Relaxed structures from a DFT study of Ta(OEt)5 adsorbed on α-cristobalite SiO2(101) with 4.9 single silanols per nm²

They can include metastable forms and reference structures, such as a clean host or a free molecule. Learned potentials proposed many of the starting structures, and made any amorphous part.

A slab (C10H41O69Si32Ta), relaxed in r2SCAN+rVV10 with the first 40 atoms held:
153
Lattice="12.8567 0 0 -2.0524 12.6918 0 0 0 32" pbc="T T F"
H 7.08 2.814 5
H 3.353 5.987 5
H -0.375 9.16 5
H 8.755 12.333 5
H 1.73 0.184 5.474
H 10.859 3.357 5.474
H 7.132 6.53 5.474
H 3.405 9.703 5.474
O 5.86 1.102 6.332
O 2.133 4.275 6.332
O 11.262 7.448 6.332
O 7.535 10.621 6.332
Si 6.589 2.542 6.355
Si 2.862 5.715 6.355
Si -0.866 8.888 6.355
Si 8.264 12.061 6.355
Si 2.254 0.294 6.843
O 9.267 0.518 6.773
Si 11.383 3.467 6.843
O 5.539 3.691 6.773
Si 7.656 6.64 6.843
O 1.812 6.864 6.773
Si 3.929 9.813 6.843
O 10.941 10.037 6.773
O 0 2.816 6.898
O 9.129 5.989 6.898
O 5.402 9.162 6.898
O 1.675 12.335 6.898
Si 5.232 0.017 7.345
O 2.383 1.84 7.29
Si 1.505 3.19 7.345
O 11.512 5.013 7.29
Si 10.634 6.363 7.345
O 7.785 8.186 7.29
Si 6.907 9.536 7.345
O 4.058 11.358 7.29
O 7.806 2.577 7.414
O 4.078 5.75 7.414
O 0.351 8.923 7.414
O 9.48 12.096 7.414
Si 10.777 11.238 7.848
Si 9.106 1.719 7.854
O 10.408 2.674 7.865
Si 5.377 4.896 7.866
O 6.686 5.84 7.863
Si 1.645 8.067 7.853
O 2.956 9.012 7.865
O -0.776 12.192 7.863
O 5.274 0.632 8.836
O 1.528 3.817 8.831
O 10.646 6.987 8.832
O 7.003 10.156 8.821
O 10.553 10.663 9.338
O 8.915 1.156 9.361
O 5.177 4.402 9.399
O 1.387 7.534 9.356
O 5.524 8.425 10.149
O 0.049 2.154 10.235
Si 6.302 9.846 10.23
O 1.715 11.646 10.195
Si 4.592 0.344 10.267
Si 0.858 3.558 10.27
O 9.224 5.297 10.265
Si 9.99 6.728 10.278
O 5.258 11.06 10.482
O 3.614 1.579 10.612
O -0.145 4.772 10.618
O 8.961 7.92 10.628
Si 9.365 1.334 10.906
Si 1.892 7.716 10.883
Si 11.043 10.861 10.866
Si 5.609 4.58 10.956
O 3.366 7.084 11.008
O -0.351 10.223 11.063
O 10.845 0.754 11.168
O 7.091 3.986 11.187
O -1.683 12.427 11.25
O 9.418 2.885 11.346
O 2.009 9.264 11.341
O 5.751 0.281 11.405
Si 12.401 1.113 11.379
O 2.015 3.538 11.4
Si 8.649 4.304 11.417
O 11.157 6.755 11.396
Si 4.879 7.53 11.353
O 7.415 9.876 11.401
Si 1.176 10.656 11.375
O 5.679 6.121 11.455
Si 5.046 12.13 11.669
O 8.324 0.479 11.817
Si 3.339 2.682 11.764
Si -0.382 5.896 11.761
Si 8.762 9.052 11.777
O 9.989 10.103 11.825
O 4.583 3.715 11.868
O 0.883 6.898 11.854
O 4.982 8.501 12.625
O -0.214 1.791 12.844
H 4.933 10.212 12.753
O 1.347 11.46 12.763
O 8.871 5.014 12.871
O 4.902 11.174 13.007
H 3.28 0.992 13.229
H 0.695 1.742 13.173
O 3.003 1.918 13.161
H 9.784 5.045 13.188
O -0.725 5.172 13.181
O 8.624 8.364 13.236
H -0.393 4.277 13.311
H 8.495 7.409 13.26
H 1.878 11.053 13.512
H 5.825 1.687 13.55
H 5.005 8.561 13.658
H 2.581 8.391 13.966
H 0.268 9.355 14.009
H 7.599 12.436 14.031
H 7.56 10.672 14.072
H 8.197 1.522 14.311
H 6.276 6.804 14.533
C 6.057 1.553 14.612
H 7.52 3.119 14.658
O 2.745 10.329 14.653
C 7.532 11.569 14.701
C 2.252 8.998 14.818
O 5.898 0.19 14.942
C 7.456 2.056 14.906
C 0.742 8.987 14.921
O 5.104 9.193 14.985
H 0.397 7.964 15.086
H 9.633 11.54 15.136
H 5.311 2.122 15.177
Ta 4.46 11.122 15.256
H 7.12 8.98 15.418
O 6.294 11.617 15.375
C 6.114 7.087 15.576
H 2.698 8.566 15.719
C 6.15 8.592 15.745
C 8.686 11.573 15.679
H 0.408 9.606 15.755
H 5.151 6.684 15.895
H 7.707 1.927 15.961
H 6.9 6.62 16.174
H 8.638 10.704 16.338
H 8.667 12.475 16.291
H 6.019 8.862 16.8
O 4.222 10.951 17.11
H 6.268 0.862 17.782
H 5.854 11.688 18.102
C 4.782 11.535 18.273
C 6.147 0.151 18.601
H 3.028 12.685 18.764
H 4.664 10.818 19.091
H 6.577 0.586 19.505

A slab (C10H41O69Si32Ta), relaxed in r2SCAN+rVV10 with the first 40 atoms held:
153
Lattice="12.8567 0 0 -2.0524 12.6918 0 0 0 32" pbc="T T F"
H 7.08 2.814 5
H 3.353 5.987 5
H -0.375 9.16 5
H 8.755 12.333 5
H 1.73 0.184 5.474
H 10.859 3.357 5.474
H 7.132 6.53 5.474
H 3.405 9.703 5.474
O 5.86 1.102 6.332
O 2.133 4.275 6.332
O 11.262 7.448 6.332
O 7.535 10.621 6.332
Si 6.589 2.542 6.355
Si 2.862 5.715 6.355
Si -0.866 8.888 6.355
Si 8.264 12.061 6.355
Si 2.254 0.294 6.843
O 9.267 0.518 6.773
Si 11.383 3.467 6.843
O 5.539 3.691 6.773
Si 7.656 6.64 6.843
O 1.812 6.864 6.773
Si 3.929 9.813 6.843
O 10.941 10.037 6.773
O 0 2.816 6.898
O 9.129 5.989 6.898
O 5.402 9.162 6.898
O 1.675 12.335 6.898
Si 5.232 0.017 7.345
O 2.383 1.84 7.29
Si 1.505 3.19 7.345
O 11.512 5.013 7.29
Si 10.634 6.363 7.345
O 7.785 8.186 7.29
Si 6.907 9.536 7.345
O 4.058 11.358 7.29
O 7.806 2.577 7.414
O 4.078 5.75 7.414
O 0.351 8.923 7.414
O 9.48 12.096 7.414
Si 5.38 4.896 7.848
Si 10.773 11.235 7.849
Si 9.107 1.719 7.852
O 10.408 2.675 7.865
O 6.683 5.849 7.863
Si 1.649 8.067 7.856
O 2.956 9.016 7.863
O -0.777 12.187 7.866
O 5.251 0.629 8.839
O 1.535 3.787 8.848
O 10.664 6.998 8.825
O 6.958 10.183 8.818
O 10.502 10.643 9.324
O 8.922 1.15 9.356
O 5.197 4.348 9.353
O 1.446 7.516 9.362
O 9.251 5.284 10.227
O 5.498 8.479 10.176
Si 6.285 9.892 10.245
O 1.734 11.645 10.237
Si 4.581 0.358 10.285
O 0.077 2.112 10.265
Si 0.884 3.518 10.3
Si 10.009 6.716 10.265
O 3.616 1.598 10.646
O -0.123 4.737 10.641
O 8.96 7.891 10.617
O 5.248 11.081 10.585
Si 11.047 10.796 10.84
Si 9.401 1.332 10.892
Si 5.669 4.557 10.886
Si 1.924 7.715 10.899
O -0.345 10.147 10.936
O 10.864 0.711 11.145
O 7.142 3.944 11.126
O 3.406 7.102 11.095
O -1.678 12.354 11.247
O 9.497 2.886 11.315
O 5.786 6.116 11.305
Si 4.943 7.489 11.34
O 2.034 9.264 11.335
O 5.753 0.33 11.409
Si 12.424 1.048 11.385
Si 8.694 4.284 11.38
O 11.169 6.736 11.389
O 7.429 9.897 11.386
Si 1.142 10.625 11.371
O 2.017 3.492 11.455
Si 5.046 12.208 11.722
O 8.342 0.534 11.825
Si 3.394 2.71 11.808
O 4.613 3.779 11.817
Si -0.363 5.883 11.76
O 0.902 6.884 11.842
Si 8.746 9.027 11.753
O 10.023 10.012 11.825
O 8.912 4.991 12.836
O 5.128 8.266 12.771
O 1.098 11.351 12.786
O -0.206 1.686 12.868
H 6.311 2.476 13.032
H 4.819 10.431 13.102
H 0.677 1.57 13.242
H 9.817 4.951 13.178
O -0.727 5.193 13.192
H 6.01 8.209 13.164
O 8.397 8.316 13.177
O 4.916 11.398 13.156
O 3.192 2.048 13.265
H 8.709 7.412 13.299
H -0.28 4.369 13.412
H 1.798 11.363 13.506
H 7.782 11.546 13.559
H 3.93 1.554 13.671
C 6.456 2.264 14.093
H 9.53 1.258 14.202
H 9.27 12.284 14.164
H 7.53 2.147 14.265
O 5.796 1.041 14.399
C 8.264 11.966 14.443
H 6.433 4.328 14.674
H 4.851 3.54 14.781
O 2.67 11.27 14.789
C 5.921 3.4 14.941
H 1.619 9.511 14.867
H 6.665 9.463 14.861
C 9.532 0.464 14.959
H 8.345 11.187 15.202
O 8.205 0.139 15.283
Ta 4.39 12.12 15.311
H 4.924 7.724 15.421
C 1.976 10.285 15.556
H 0.116 11.366 15.584
O 5.053 10.368 15.746
C 6.125 9.47 15.817
H 10.008 0.874 15.858
H 6.092 3.198 16
H 6.48 7.378 16.201
C 5.64 8.076 16.165
H 2.676 9.808 16.251
C 0.814 10.918 16.293
H 6.842 9.821 16.572
H 0.28 10.167 16.878
H 1.174 11.696 16.967
H 5.15 8.074 17.14
O 3.889 12.533 17.081
H 6.377 12.107 18.037
H 4.208 10.903 18.283
C 4.248 11.998 18.341
H 7.73 0.852 18.794
C 5.631 12.455 18.754
H 3.497 12.329 19.065
H 5.882 12.059 19.74

A slab (C10H41O69Si32Ta), relaxed in r2SCAN+rVV10 with the first 40 atoms held:
153
Lattice="12.8567 0 0 -2.0524 12.6918 0 0 0 32" pbc="T T F"
H 7.08 2.814 5
H 3.353 5.987 5
H -0.375 9.16 5
H 8.755 12.333 5
H 1.73 0.184 5.474
H 10.859 3.357 5.474
H 7.132 6.53 5.474
H 3.405 9.703 5.474
O 5.86 1.102 6.332
O 2.133 4.275 6.332
O 11.262 7.448 6.332
O 7.535 10.621 6.332
Si 6.589 2.542 6.355
Si 2.862 5.715 6.355
Si -0.866 8.888 6.355
Si 8.264 12.061 6.355
Si 2.254 0.294 6.843
O 9.267 0.518 6.773
Si 11.383 3.467 6.843
O 5.539 3.691 6.773
Si 7.656 6.64 6.843
O 1.812 6.864 6.773
Si 3.929 9.813 6.843
O 10.941 10.037 6.773
O 0 2.816 6.898
O 9.129 5.989 6.898
O 5.402 9.162 6.898
O 1.675 12.335 6.898
Si 5.232 0.017 7.345
O 2.383 1.84 7.29
Si 1.505 3.19 7.345
O 11.512 5.013 7.29
Si 10.634 6.363 7.345
O 7.785 8.186 7.29
Si 6.907 9.536 7.345
O 4.058 11.358 7.29
O 7.806 2.577 7.414
O 4.078 5.75 7.414
O 0.351 8.923 7.414
O 9.48 12.096 7.414
Si 9.108 1.72 7.85
Si 5.38 4.896 7.848
Si 10.773 11.235 7.849
O 10.408 2.676 7.864
O 6.683 5.849 7.863
Si 1.649 8.067 7.856
O 2.956 9.016 7.863
O -0.777 12.187 7.866
O 5.25 0.628 8.841
O 1.533 3.787 8.849
O 10.669 7.001 8.823
O 6.955 10.179 8.821
O 10.504 10.642 9.324
O 8.927 1.15 9.352
O 5.198 4.347 9.353
O 1.447 7.516 9.362
O 9.245 5.294 10.221
O 5.497 8.482 10.189
O 1.729 11.647 10.238
Si 4.577 0.359 10.286
O 0.073 2.118 10.275
Si 0.882 3.523 10.301
Si 10.008 6.723 10.261
Si 6.285 9.895 10.251
O 3.612 1.599 10.646
O -0.122 4.745 10.64
O 8.962 7.902 10.606
O 5.251 11.086 10.591
Si 11.046 10.799 10.84
Si 9.405 1.341 10.886
Si 5.671 4.556 10.885
Si 1.925 7.716 10.899
O -0.347 10.147 10.941
O 10.863 0.711 11.147
O 7.146 3.943 11.124
O 3.405 7.101 11.099
O -1.675 12.357 11.24
O 9.509 2.897 11.301
O 5.787 6.114 11.305
Si 4.943 7.487 11.349
O 2.036 9.266 11.335
O 5.746 0.328 11.413
Si 12.422 1.049 11.39
Si 8.697 4.289 11.373
O 11.166 6.741 11.388
O 7.43 9.9 11.393
Si 1.142 10.625 11.371
O 2.018 3.499 11.454
Si 8.748 9.029 11.75
Si 5.051 12.22 11.72
O 8.334 0.558 11.813
Si 3.392 2.713 11.807
O 4.617 3.775 11.816
Si -0.366 5.89 11.76
O 0.9 6.89 11.843
O 10.02 10.02 11.826
O 8.916 4.997 12.83
O 5.122 8.253 12.786
O 1.101 11.348 12.79
O -0.212 1.674 12.878
H 6.314 2.457 13.025
H 4.815 10.467 13.124
H 9.821 4.954 13.172
O -0.732 5.201 13.192
H 6.002 8.2 13.183
O 8.412 8.304 13.17
O 4.945 11.429 13.166
H 0.671 1.556 13.252
O 3.186 2.054 13.265
H 8.71 7.392 13.274
H -0.273 4.388 13.424
H 1.805 11.344 13.501
H 3.924 1.571 13.68
H 9.591 1.12 14.139
C 6.456 2.271 14.092
H 7.672 12.055 14.17
H 7.529 2.144 14.269
O 5.787 1.06 14.43
H 6.453 4.347 14.62
H 6.762 9.776 14.629
H 4.863 3.578 14.748
H 1.74 9.4 14.716
C 9.511 0.242 14.793
O 2.714 11.204 14.777
C 5.931 3.431 14.911
O 8.198 0.16 15.287
Ta 4.377 12.133 15.324
H 11.521 0.469 15.508
H 5.52 7.764 15.512
C 2.091 10.118 15.467
C 6.37 9.742 15.655
O 5.126 10.391 15.71
H 0.189 11.105 15.669
C 10.516 0.356 15.92
H 6.103 3.255 15.974
H 7.212 7.798 16.051
C 6.247 8.305 16.121
H 2.84 9.609 16.083
H 7.093 10.283 16.28
C 0.933 10.621 16.303
H 10.294 1.226 16.541
H 8.446 12.16 16.554
H 0.455 9.79 16.827
H 1.283 11.344 17.042
O 3.876 12.502 17.1
H 5.912 8.268 17.159
H 6.295 11.94 18.143
H 4.075 10.812 18.248
C 4.154 11.901 18.353
C 5.533 12.287 18.843
H 7.672 0.679 18.932
H 3.383 12.234 19.054
H 5.727 11.839 19.82

A slab (C10H41O69Si32Ta), relaxed in r2SCAN+rVV10 with the first 40 atoms held:
153
Lattice="12.8567 0 0 -2.0524 12.6918 0 0 0 32" pbc="T T F"
H 7.08 2.814 5
H 3.353 5.987 5
H -0.375 9.16 5
H 8.755 12.333 5
H 1.73 0.184 5.474
H 10.859 3.357 5.474
H 7.132 6.53 5.474
H 3.405 9.703 5.474
O 5.86 1.102 6.332
O 2.133 4.275 6.332
O 11.262 7.448 6.332
O 7.535 10.621 6.332
Si 6.589 2.542 6.355
Si 2.862 5.715 6.355
Si -0.866 8.888 6.355
Si 8.264 12.061 6.355
Si 2.254 0.294 6.843
O 9.267 0.518 6.773
Si 11.383 3.467 6.843
O 5.539 3.691 6.773
Si 7.656 6.64 6.843
O 1.812 6.864 6.773
Si 3.929 9.813 6.843
O 10.941 10.037 6.773
O 0 2.816 6.898
O 9.129 5.989 6.898
O 5.402 9.162 6.898
O 1.675 12.335 6.898
Si 5.232 0.017 7.345
O 2.383 1.84 7.29
Si 1.505 3.19 7.345
O 11.512 5.013 7.29
Si 10.634 6.363 7.345
O 7.785 8.186 7.29
Si 6.907 9.536 7.345
O 4.058 11.358 7.29
O 7.806 2.577 7.414
O 4.078 5.75 7.414
O 0.351 8.923 7.414
O 9.48 12.096 7.414
Si 1.646 8.066 7.847
Si 9.104 1.721 7.86
O 10.411 2.67 7.864
Si 5.373 4.893 7.852
O 6.682 5.841 7.867
O 2.955 9.014 7.866
Si 10.781 11.239 7.852
O -0.773 12.194 7.863
O 5.281 0.655 8.824
O 1.535 3.825 8.827
O 10.68 6.976 8.834
O 6.954 10.144 8.838
O 1.398 7.502 9.338
O 8.9 1.188 9.375
O 5.128 4.339 9.351
O 10.6 10.677 9.355
O 0.106 2.126 10.228
O 9.263 5.276 10.249
O 1.819 11.609 10.195
Si 4.623 0.35 10.257
Si 0.881 3.549 10.271
Si 10.04 6.7 10.286
O 5.545 8.444 10.27
Si 6.326 9.861 10.294
O 3.569 1.521 10.607
O -0.142 4.737 10.637
O 9.016 7.905 10.612
O 5.287 11.057 10.623
Si 9.373 1.353 10.919
Si 5.636 4.486 10.879
Si 1.942 7.664 10.85
Si 11.088 10.867 10.889
O 7.115 3.862 11.01
O 3.412 7.014 10.953
O 10.858 0.756 11.112
O -0.286 10.269 11.107
O 2.081 9.217 11.285
O -1.675 12.427 11.302
O 5.778 0.361 11.39
Si 12.403 1.116 11.372
O 9.448 2.896 11.401
O 2.055 3.542 11.387
Si 8.63 4.294 11.375
O 5.735 6.023 11.368
O 11.203 6.714 11.409
Si 4.922 7.426 11.367
O 7.485 9.877 11.419
Si 1.266 10.607 11.351
Si 3.355 2.653 11.743
O 8.356 0.501 11.849
O 4.639 3.633 11.835
Si -0.326 5.869 11.788
O 0.936 6.879 11.84
Si 8.82 9.023 11.773
O 10.06 10.062 11.832
Si 5.045 12.184 11.755
O 8.761 5.142 12.744
O -0.282 1.833 12.829
O 5.009 8.178 12.8
O 1.489 11.338 12.798
H 2.394 11.295 13.139
H 3.232 0.974 13.205
H 0.619 1.873 13.174
O 3.032 1.919 13.166
O -0.455 5.171 13.246
H 8.677 7.321 13.17
O 8.662 8.288 13.206
H 4.977 10.523 13.248
O 4.704 11.448 13.172
H 12.118 4.25 13.254
H 3.263 5.796 13.285
H 6.73 2.622 13.432
H 8.375 4.942 13.621
H 4.915 7.574 13.581
H 6.903 1.113 14.339
C 3.529 5.563 14.321
C 6.881 2.201 14.428
H 3.743 4.493 14.381
O 4.72 6.295 14.64
H 6.871 9.275 14.683
H 7.848 2.531 14.811
H 4.79 2.342 14.939
H 9.989 5.868 14.944
H 1.487 5.433 14.968
H 2.215 7.024 15.199
O 8.015 5.442 15.28
C 2.404 5.951 15.253
C 5.762 2.62 15.359
H 4.47 9.225 15.438
H 9.015 7.245 15.491
O 5.777 4.007 15.582
C 9.2 6.177 15.636
C 6.602 9.069 15.723
Ta 6.191 5.836 15.836
O 6.598 7.675 15.91
H 5.257 10.737 15.92
C 5.248 9.656 16.072
H 5.864 2.116 16.329
H 2.653 5.694 16.286
H 7.385 9.499 16.358
C 9.595 5.89 17.067
H 4.996 9.447 17.112
H 9.757 4.821 17.217
H 10.519 6.417 17.311
O 5.845 5.734 17.694
H 8.818 6.225 17.758
H 7.216 3.438 18.002
H 4.776 3.992 17.985
C 5.495 4.625 18.515
C 6.725 3.829 18.895
H 7.438 4.455 19.433
H 5.003 5.028 19.404
H 6.451 2.988 19.535

The free adsorbate (C10H25O5Ta), relaxed in r2SCAN+rVV10:
41
C10H25O5Ta
Ta -0.143 0.222 -0.543
C -1.867 1.16 2.574
C -0.367 1.148 2.358
O 0.005 0.197 1.378
H -2.137 1.872 3.357
H -2.381 1.445 1.654
H -2.215 0.17 2.873
H -0.016 2.144 2.065
H 0.149 0.878 3.286
C 0.661 3.96 -0.382
C -0.749 3.406 -0.317
O -0.757 2.019 -0.493
H 1.122 3.708 -1.337
H 1.278 3.536 0.414
H 0.65 5.046 -0.269
H -1.37 3.854 -1.101
H -1.217 3.651 0.645
C -3.14 -2.105 -0.405
C -2.258 -1.726 -1.576
O -1.712 -0.433 -1.388
H -2.556 -2.116 0.518
H -3.953 -1.388 -0.289
H -3.569 -3.098 -0.554
H -2.836 -1.707 -2.505
H -1.442 -2.448 -1.691
C 3.583 0.258 -0.951
C 2.521 0.054 -2.012
O 1.326 0.726 -1.661
H 3.79 1.321 -0.816
H 3.247 -0.151 0.005
H 4.511 -0.244 -1.232
H 2.856 0.459 -2.972
H 2.315 -1.014 -2.146
C 0.497 -3.796 0.45
C 1.2 -2.453 0.472
O 0.585 -1.553 -0.409
H 0.988 -4.494 1.131
H -0.543 -3.688 0.76
H 0.516 -4.223 -0.554
H 2.251 -2.575 0.181
H 1.178 -2.022 1.481
